Relaxed crystal structures

NdRh3Si2 (Imma), relaxed in r2SCAN:
{"group": "Imma", "cell": {"a": 7.145, "b": 9.707, "c": 5.584}, "sites": [["Nd", "4e", 0, 0.25, 0.712], ["Rh", "4c", 0.25, 0.25, 0.25], ["Rh", "8f", 0.2834, 0, 0], ["Si", "8h", 0, 0.0778, 0.1979]]}

Pr2Rh3Si (R-3m), relaxed in r2SCAN:
{"group": "R-3m", "cell": {"a": 5.667, "c": 11.876}, "sites": [["Pr", "6c", 0, 0, 0.3711], ["Rh", "9d", 0.5, 0, 0.5], ["Si", "3a", 0, 0, 0]]}
